Relaxed structures from a DFT study of N on O's site in amorphous In-Ga oxide (In:Ga = 1:1)

They can include metastable forms and reference structures, such as a clean host or a free molecule. Learned potentials proposed many of the starting structures, and made any amorphous part.

A periodic cell (Ga36In36NO107, charge -1), relaxed in HSE06:
180
Lattice="13.2648 0 0 0 13.2648 0 0 0 13.2648" pbc="T T T"
In 3.793 0.25 0.102
Ga 6.929 3.245 0.335
In 3.266 3.362 0.355
O 1.165 3.712 0.426
O 8.05 4.72 0.385
O 7.615 11.973 0.735
O 8.035 1.851 0.764
Ga 7.048 6.2 0.822
In 12.624 2.546 0.949
O 11.853 8.276 0.935
In 7.528 9.751 0.892
O 9.593 9.935 0.914
O 8.094 7.719 1.002
O 5.293 3.267 1.11
O 10.509 2.981 1.236
Ga 10.495 11.521 1.3
O 3.287 5.213 1.382
In 4.131 10.033 1.372
O 4.496 12.045 1.366
O 2.85 1.492 1.478
In 0.586 8.462 1.52
O 4.066 8.021 1.575
In 0.752 12.162 1.617
O 10.27 5.592 1.702
O 1.87 10.166 1.662
O 12.992 0.715 1.994
In 10.063 7.741 1.97
Ga 6.242 12.195 1.959
O 10.003 13.156 1.965
O 12.087 11.369 2.335
In 1.411 4.818 2.445
O 6.384 5.854 2.53
O 0.709 6.729 2.56
O 6.582 10.487 2.625
In 8.402 1.083 2.677
O 12.992 3.627 2.719
Ga 10.211 4.01 2.777
O 6.46 0.471 2.871
In 4.857 4.284 2.896
Ga 2.547 1.733 3.258
O 2.862 3.524 3.341
In 11.451 0.267 3.414
O 10.488 9.409 3.363
O 1.608 12.164 3.537
O 8.964 2.86 3.615
In 4.246 7.622 3.594
O 4.173 9.885 3.607
O 0.217 9.217 3.705
O 8.983 7.37 3.857
In 2.139 10.149 3.937
Ga 12.033 10.315 3.924
Ga 7.24 6.648 3.952
O 5.839 3.063 4.303
O 4.22 5.667 4.316
O 10.952 4.532 4.372
O 6.127 8.003 4.437
O 3.618 0.922 4.489
O 9.151 0.243 4.6
O 1.055 1.639 4.59
In 0.404 7.163 4.587
O 11.338 1.84 4.725
O 2.449 7.946 4.66
In 6.062 10.175 4.659
In 5.655 1.008 4.769
In 12.774 3.418 4.761
O 1.127 5.173 4.795
O 12.373 12.154 4.85
Ga 9.609 9.06 4.905
Ga 0.745 13.064 4.868
O 7.773 5.358 5.163
Ga 9.505 2.005 5.33
In 9.914 6.015 5.315
O 11.773 7.072 5.346
O 6.187 12.275 5.265
O 8.198 10.162 5.442
Ga 2.871 5.182 5.456
Ga 6.934 3.768 5.601
O 11.374 9.862 5.724
O 2.262 10.119 6.014
In 8.118 12.295 6.03
In 2.635 1.603 6.253
N 7.784 2.223 6.269
O 9.534 7.978 6.467
O 1.656 13.025 6.461
O 2.651 3.696 6.562
Ga 2.579 8.297 6.552
O 3.418 6.524 6.75
O 5.877 9.467 6.753
O 4.621 1.519 6.937
O 12.819 3.849 6.905
O 0.836 7.728 6.946
In 11.658 11.466 6.947
O 5.718 4.335 7.034
In 11.635 8.103 7.115
O 9.926 5.167 7.21
Ga 2.168 11.438 7.224
O 10.248 2.309 7.307
In 7.78 8.826 7.275
O 9.751 12.328 7.304
O 12.116 0.123 7.42
In 5.249 6.285 7.606
Ga 11.136 3.869 7.738
Ga 1.198 3.749 7.765
O 7.203 6.843 7.819
O 3.903 11.708 7.765
Ga 5.003 2.994 8.032
Ga 4.829 10.147 8.036
O 6.967 12.252 7.965
O 3.459 8.882 8.129
O 0.565 11.251 8.133
Ga 10.484 0.675 8.23
O 1.47 1.978 8.237
Ga 8.052 2.265 8.16
In 5.241 13.261 8.257
Ga 8.583 5.697 8.404
O 11.507 9.734 8.536
Ga 0.819 6.813 8.555
O 12.27 6.84 8.643
O 1.707 5.213 8.833
O 8.397 10.053 8.758
In 0.178 0.171 8.913
O 6.32 2.04 8.957
O 8.797 0.8 9.074
O 8.294 3.959 9.102
Ga 8.306 12.117 9.255
O 3.84 3.436 9.428
O 9.552 6.902 9.413
O 11.38 4.15 9.524
O 4.777 6.089 9.646
Ga 9.979 9.905 9.629
O 4.188 0.645 9.846
O 11.593 1.019 9.809
In 0.055 10.028 9.759
O 1.407 7.999 9.867
O 5.079 10.111 9.873
Ga 3.252 5.105 10.015
O 10.014 11.717 9.987
In 2.46 1.968 10.234
In 3.269 9.035 10.244
O 1.622 0.133 10.303
In 11.337 6.076 10.335
O 12.845 11.881 10.721
O 1.895 10.435 10.841
O 0.703 3.026 10.876
O 7.501 5.858 10.869
O 7.329 11.638 10.923
In 5.473 1.756 10.965
In 11.81 2.761 10.989
Ga 8.067 4.109 10.969
O 7.042 8.299 11.039
Ga 8.717 7.34 11.051
O 13.262 5.995 11.221
Ga 5.81 6.839 11.166
O 9.717 8.979 11.187
Ga 6.359 10.04 11.194
O 12.57 8.848 11.312
In 11.032 12.857 11.423
O 4.166 7.801 11.546
Ga 1.298 12.049 11.464
Ga 0.65 7.641 11.578
O 6.69 3.174 11.74
O 2.67 5.049 11.754
O 9.575 3.42 11.872
Ga 0.725 4.486 12.034
O 10.086 6.304 12.025
O 9.107 0.365 12.079
O 3.588 2.004 12.087
Ga 7.481 12.822 12.394
O 5.801 0.359 12.471
O 11.509 1.386 12.606
O 12.044 4.144 12.64
In 11.094 9.413 12.654
O 5.634 6.183 12.913
O 5.81 9.968 12.985
O 11.375 11.471 12.951
Ga 9.661 1.867 13.073
O 1.614 7.725 13.082
O 1.866 12.516 13.122
Ga 10.223 4.805 13.219
In 3.55 6.743 13.25
